Relaxed structures from a DFT study of chain-C6 adsorbed on Al/Rh-terminated RhAl(110)

They can include metastable forms and reference structures, such as a clean host or a free molecule. Learned potentials proposed many of the starting structures, and made any amorphous part.

A slab (Al32C6Rh32), relaxed in rev-vdW-DF2 with the first 32 atoms held:
70
Lattice="10.3569 0 0 -3.4523 9.7646 0 0 0 22.5" pbc="T T F"
Rh 0.863 1.221 6
Al 3.452 1.221 6
Rh 6.042 1.221 6
Al 8.631 1.221 6
Al 0 3.662 6
Rh 2.589 3.662 6
Al 5.178 3.662 6
Rh 7.768 3.662 6
Rh -0.863 6.103 6
Al 1.726 6.103 6
Rh 4.315 6.103 6
Al 6.905 6.103 6
Al -1.726 8.544 6
Rh 0.863 8.544 6
Al 3.452 8.544 6
Rh 6.042 8.544 6
Al 0 0 8.114
Rh 2.589 0 8.114
Al 5.178 0 8.114
Rh 7.768 0 8.114
Rh -0.863 2.441 8.114
Al 1.726 2.441 8.114
Rh 4.315 2.441 8.114
Al 6.905 2.441 8.114
Al -1.726 4.882 8.114
Rh 0.863 4.882 8.114
Al 3.452 4.882 8.114
Rh 6.042 4.882 8.114
Rh -2.589 7.324 8.114
Al 0 7.324 8.114
Rh 2.589 7.324 8.114
Al 5.179 7.324 8.114
Rh 0.866 1.225 10.164
Al 3.463 1.222 10.236
Rh 6.045 1.229 10.226
Al 8.643 1.212 10.241
Al -0.002 3.673 10.236
Rh 2.583 3.652 10.187
Al 5.194 3.651 10.23
Rh 7.762 3.656 10.225
Rh -0.857 6.11 10.225
Al 1.711 6.115 10.23
Rh 4.323 6.113 10.187
Al 6.908 6.093 10.236
Rh 0.859 8.537 10.225
Al 3.441 8.544 10.236
Rh 6.039 8.54 10.164
Al -1.738 8.553 10.242
Rh 2.573 0.063 12.236
Rh -0.798 2.447 12.235
Rh 7.704 7.319 12.236
Rh 4.333 9.703 12.235
Rh 4.326 2.514 12.304
Rh 0.928 4.916 12.303
Al 3.452 4.883 12.277
Rh 5.977 4.851 12.302
Rh 2.581 7.253 12.301
Al 0 0.001 12.387
Al 5.179 0 12.413
Al 1.749 2.474 12.429
Al -1.726 4.883 12.412
Al 5.156 7.293 12.429
Al 7.102 2.302 12.563
Al -0.196 7.463 12.563
C 5.894 3.16 13.782
C 1.015 6.61 13.783
C 4.916 3.848 14.307
C 1.988 5.917 14.309
C 3.968 4.52 14.962
C 2.939 5.248 14.963

A slab (Al32C6Rh32), relaxed in rev-vdW-DF2 with the first 32 atoms held:
70
Lattice="10.3569 0 0 -3.4523 9.7646 0 0 0 22.5" pbc="T T F"
Rh 0.863 1.221 6
Al 3.452 1.221 6
Rh 6.042 1.221 6
Al 8.631 1.221 6
Al 0 3.662 6
Rh 2.589 3.662 6
Al 5.178 3.662 6
Rh 7.768 3.662 6
Rh -0.863 6.103 6
Al 1.726 6.103 6
Rh 4.315 6.103 6
Al 6.905 6.103 6
Al -1.726 8.544 6
Rh 0.863 8.544 6
Al 3.452 8.544 6
Rh 6.042 8.544 6
Al 0 0 8.114
Rh 2.589 0 8.114
Al 5.178 0 8.114
Rh 7.768 0 8.114
Rh -0.863 2.441 8.114
Al 1.726 2.441 8.114
Rh 4.315 2.441 8.114
Al 6.905 2.441 8.114
Al -1.726 4.882 8.114
Rh 0.863 4.882 8.114
Al 3.452 4.882 8.114
Rh 6.042 4.882 8.114
Rh -2.589 7.324 8.114
Al 0 7.324 8.114
Rh 2.589 7.324 8.114
Al 5.179 7.324 8.114
Rh 0.883 1.237 10.227
Al 3.465 1.227 10.242
Rh 6.045 1.217 10.181
Al -0.009 3.656 10.236
Rh 2.568 3.662 10.219
Al 5.17 3.661 10.23
Rh 7.76 3.657 10.182
Rh -0.861 6.121 10.211
Rh 4.313 6.1 10.178
Al 6.89 6.116 10.245
Al -1.741 8.547 10.229
Al 3.452 8.545 10.236
Rh 6.039 8.546 10.193
Rh 0.854 8.55 10.195
Al 8.631 1.226 10.258
Al 1.734 6.094 10.254
Rh 4.341 2.438 12.238
Rh 6.004 4.893 12.247
Rh 2.613 7.333 12.242
Rh 7.742 0.006 12.261
Rh 9.431 2.551 12.318
Rh 0.749 4.862 12.306
Al 8.506 4.951 12.324
Rh 7.726 7.409 12.316
Rh -0.964 9.713 12.311
Al 10.267 0.084 12.393
Al 6.89 2.441 12.45
Al 3.42 4.878 12.402
Al 0.107 7.311 12.397
Al 1.706 9.761 12.431
Al 5.169 7.333 12.455
Al 1.857 2.333 12.555
C 0.582 3.127 13.799
C -1.152 8.415 13.815
C 0.109 4.123 14.487
C -1.131 7.46 14.677
C -0.399 5.16 15.133
C -0.879 6.315 15.299

A slab (Al32C6Rh32), relaxed in rev-vdW-DF2 with the first 32 atoms held:
70
Lattice="10.3569 0 0 -3.4523 9.7646 0 0 0 22.5" pbc="T T F"
Rh 0.863 1.221 6
Al 3.452 1.221 6
Rh 6.042 1.221 6
Al 8.631 1.221 6
Al 0 3.662 6
Rh 2.589 3.662 6
Al 5.178 3.662 6
Rh 7.768 3.662 6
Rh -0.863 6.103 6
Al 1.726 6.103 6
Rh 4.315 6.103 6
Al 6.905 6.103 6
Al -1.726 8.544 6
Rh 0.863 8.544 6
Al 3.452 8.544 6
Rh 6.042 8.544 6
Al 0 0 8.114
Rh 2.589 0 8.114
Al 5.178 0 8.114
Rh 7.768 0 8.114
Rh -0.863 2.441 8.114
Al 1.726 2.441 8.114
Rh 4.315 2.441 8.114
Al 6.905 2.441 8.114
Al -1.726 4.882 8.114
Rh 0.863 4.882 8.114
Al 3.452 4.882 8.114
Rh 6.042 4.882 8.114
Rh -2.589 7.324 8.114
Al 0 7.324 8.114
Rh 2.589 7.324 8.114
Al 5.179 7.324 8.114
Rh 0.848 1.214 10.209
Al 3.436 1.207 10.233
Rh 6.035 1.199 10.182
Al 8.632 1.198 10.229
Al 0.02 3.662 10.215
Rh 2.589 3.662 10.178
Al 5.158 3.661 10.214
Rh 7.768 3.662 10.174
Rh -0.856 6.124 10.182
Al 1.743 6.117 10.233
Rh 4.33 6.109 10.209
Al 6.904 6.125 10.229
Rh 0.863 8.544 10.184
Al -1.736 8.546 10.27
Al 3.462 8.542 10.27
Rh 6.041 8.544 10.291
Rh 4.279 2.436 12.229
Rh 0.899 4.887 12.23
Rh 7.755 0.121 12.347
Rh 9.45 2.434 12.254
Al 6.799 2.473 12.293
Al -1.62 4.851 12.293
Rh 6.086 4.888 12.253
Rh 7.781 7.202 12.347
Rh 2.581 7.342 12.261
Rh -0.855 9.746 12.261
Al 1.715 2.417 12.403
Al 3.464 4.905 12.403
Al 0.009 7.326 12.451
Al 1.718 9.762 12.451
Al 5.072 7.407 12.652
Al -3.346 9.681 12.654
C 9.194 0.896 13.853
C 6.341 6.428 13.852
C 8.659 2.012 14.326
C 6.874 5.312 14.327
C 8.093 3.113 14.826
C 7.438 4.209 14.826

A slab (Al32C6Rh32), relaxed in rev-vdW-DF2 with the first 32 atoms held:
70
Lattice="10.3569 0 0 -3.4523 9.7646 0 0 0 22.5" pbc="T T F"
Rh 0.863 1.221 6
Al 3.452 1.221 6
Rh 6.042 1.221 6
Al 8.631 1.221 6
Al 0 3.662 6
Rh 2.589 3.662 6
Al 5.178 3.662 6
Rh 7.768 3.662 6
Rh -0.863 6.103 6
Al 1.726 6.103 6
Rh 4.315 6.103 6
Al 6.905 6.103 6
Al -1.726 8.544 6
Rh 0.863 8.544 6
Al 3.452 8.544 6
Rh 6.042 8.544 6
Al 0 0 8.114
Rh 2.589 0 8.114
Al 5.178 0 8.114
Rh 7.768 0 8.114
Rh -0.863 2.441 8.114
Al 1.726 2.441 8.114
Rh 4.315 2.441 8.114
Al 6.905 2.441 8.114
Al -1.726 4.882 8.114
Rh 0.863 4.882 8.114
Al 3.452 4.882 8.114
Rh 6.042 4.882 8.114
Rh -2.589 7.324 8.114
Al 0 7.324 8.114
Rh 2.589 7.324 8.114
Al 5.179 7.324 8.114
Rh 0.864 1.206 10.204
Al 3.451 1.225 10.242
Rh 6.04 1.223 10.177
Al 8.62 1.218 10.238
Al -0.008 3.661 10.239
Rh 2.585 3.67 10.205
Al 5.178 3.666 10.241
Rh 7.76 3.665 10.188
Rh -0.873 6.1 10.211
Al 1.737 6.113 10.234
Rh 4.314 6.098 10.195
Al 6.897 6.096 10.238
Al -1.724 8.546 10.248
Rh 6.059 8.527 10.2
Rh 0.855 8.559 10.193
Al 3.46 8.551 10.238
Rh 7.759 0 12.246
Rh 4.349 2.42 12.226
Rh 9.486 2.44 12.23
Rh 2.606 7.341 12.234
Rh 0.827 4.939 12.277
Rh 6.048 4.909 12.252
Rh -0.843 9.724 12.324
Al 1.715 2.442 12.354
Al 6.916 2.431 12.432
Al 8.626 4.883 12.447
Al 0.057 7.317 12.396
Al 5.189 7.349 12.448
Rh -2.511 7.356 12.357
Al 10.266 0.028 12.459
Al 3.474 4.885 12.472
Al 1.747 9.763 12.454
C 1.964 4.16 13.824
C -2.168 8.56 13.873
C -1.844 9.529 14.661
C 1.956 3.306 14.784
C 1.771 0.905 15.311
C 1.882 2.154 15.428
